Relaxed crystal structures

Pd21Ge8 (I41/a), relaxed in r2SCAN+rVV10:
{"group": "I4_1/a", "origin": 2, "cell": {"a": 13.075, "c": 10.039}, "sites": [["Pd", "4a", 0, 0.25, 0.125], ["Pd", "16f", 0.0137, 0.0298, 0.1359], ["Pd", "16f", 0.0538, 0.3387, 0.7287], ["Pd", "16f", 0.083, 0.3571, 0.3457], ["Pd", "16f", 0.0903, 0.0026, 0.427], ["Pd", "16f", 0.2036, 0.4718, 0.1401], ["Ge", "16f", 0.0965, 0.3739, 0.9716], ["Ge", "16f", 0.0967, 0.0469, 0.6767]]}

PdGe2 (Pnnm), relaxed in r2SCAN+rVV10:
{"group": "Pnnm", "cell": {"a": 5.901, "b": 6.128, "c": 2.883}, "sites": [["Pd", "2a", 0, 0, 0], ["Ge", "4g", 0.1699, 0.3776, 0]]}

Pd3Ge4 (R-3m), relaxed in r2SCAN+rVV10:
{"group": "R-3m", "cell": {"a": 3.923, "c": 27.089}, "sites": [["Pd", "3a", 0, 0, 0], ["Pd", "6c", 0, 0, 0.0989], ["Ge", "6c", 0, 0, 0.1951], ["Ge", "6c", 0, 0, 0.3805]]}

Pd3Ge4 (R-3m), relaxed in PBEsol:
{"group": "R-3m", "cell": {"a": 3.928, "c": 26.928}, "sites": [["Pd", "3a", 0, 0, 0], ["Pd", "6c", 0, 0, 0.099], ["Ge", "6c", 0, 0, 0.1959], ["Ge", "6c", 0, 0, 0.3805]]}

Pd3Ge2 (Cmcm), relaxed in r2SCAN+rVV10:
{"group": "Cmcm", "cell": {"a": 3.254, "b": 12.498, "c": 7.682}, "sites": [["Pd", "4c", 0, 0.464, 0.25], ["Pd", "8f", 0, 0.341, 0.5563], ["Ge", "4a", 0, 0, 0], ["Ge", "4c", 0, 0.2599, 0.25]]}

Pd2Ge (P-62m), relaxed in r2SCAN+rVV10:
{"group": "P-62m", "cell": {"a": 6.649, "c": 3.494}, "sites": [["Pd", "3f", 0.3933, 0, 0], ["Pd", "3g", 0.7329, 0, 0.5], ["Ge", "1a", 0, 0, 0], ["Ge", "2d", "1/3", "2/3", 0.5]]}

Pd3Ge (I4/mcm), relaxed in r2SCAN+rVV10:
{"group": "I4/mcm", "cell": {"a": 5.417, "c": 8.009}, "sites": [["Pd", "4a", 0, 0, 0.25], ["Pd", "8h", 0.1905, 0.6905, 0], ["Ge", "4b", 0, 0.5, 0.25]]}

Pd5Ge (C2/m), relaxed in r2SCAN+rVV10:
{"group": "C2/m", "cell": {"a": 5.514, "b": 7.692, "c": 8.418, "beta": 97.96}, "sites": [["Pd", "4g", 0, 0.1888, 0], ["Pd", "4i", 0.2554, 0, 0.5062], ["Pd", "4i", 0.3427, 0, 0.8529], ["Pd", "8j", 0.0341, 0.2415, 0.6734], ["Ge", "4i", 0.2279, 0, 0.2062]]}

Pd13Ge2 (P-1), relaxed in r2SCAN+rVV10:
{"group": "P-1", "cell": {"a": 4.993, "b": 6.493, "c": 7.458, "alpha": 69.48, "beta": 78.47, "gamma": 80.93}, "sites": [["Pd", "1a", 0, 0, 0], ["Pd", "2i", 0.0539, 0.4164, 0.7082], ["Pd", "2i", 0.2133, 0.181, 0.2212], ["Pd", "2i", 0.2526, 0.5951, 0.9458], ["Pd", "2i", 0.2786, 0.0005, 0.6472], ["Pd", "2i", 0.4418, 0.3894, 0.3935], ["Pd", "2i", 0.479, 0.8021, 0.1408], ["Ge", "2i", 0.1594, 0.785, 0.4487]]}

Pd8Ge (I4/mmm), relaxed in r2SCAN+rVV10:
{"group": "I4/mmm", "cell": {"a": 8.192, "c": 3.917}, "sites": [["Pd", "8h", 0.336, 0.336, 0], ["Pd", "8i", 0.3306, 0, 0], ["Ge", "2a", 0, 0, 0]]}

Pd25Ge9 (P-3), relaxed in r2SCAN+rVV10:
{"group": "P-3", "cell": {"a": 7.384, "c": 10.571}, "sites": [["Pd", "1a", 0, 0, 0], ["Pd", "2c", 0, 0, 0.2514], ["Pd", "2d", "1/3", "2/3", 0.1066], ["Pd", "2d", "1/3", "2/3", 0.7441], ["Pd", "6g", 0.0703, 0.3438, 0.5807], ["Pd", "6g", 0.0705, 0.6919, 0.9309], ["Pd", "6g", 0.0912, 0.4176, 0.3144], ["Ge", "1b", 0, 0, 0.5], ["Ge", "2d", "1/3", "2/3", 0.4801], ["Ge", "6g", 0.008, 0.6657, 0.1777]]}
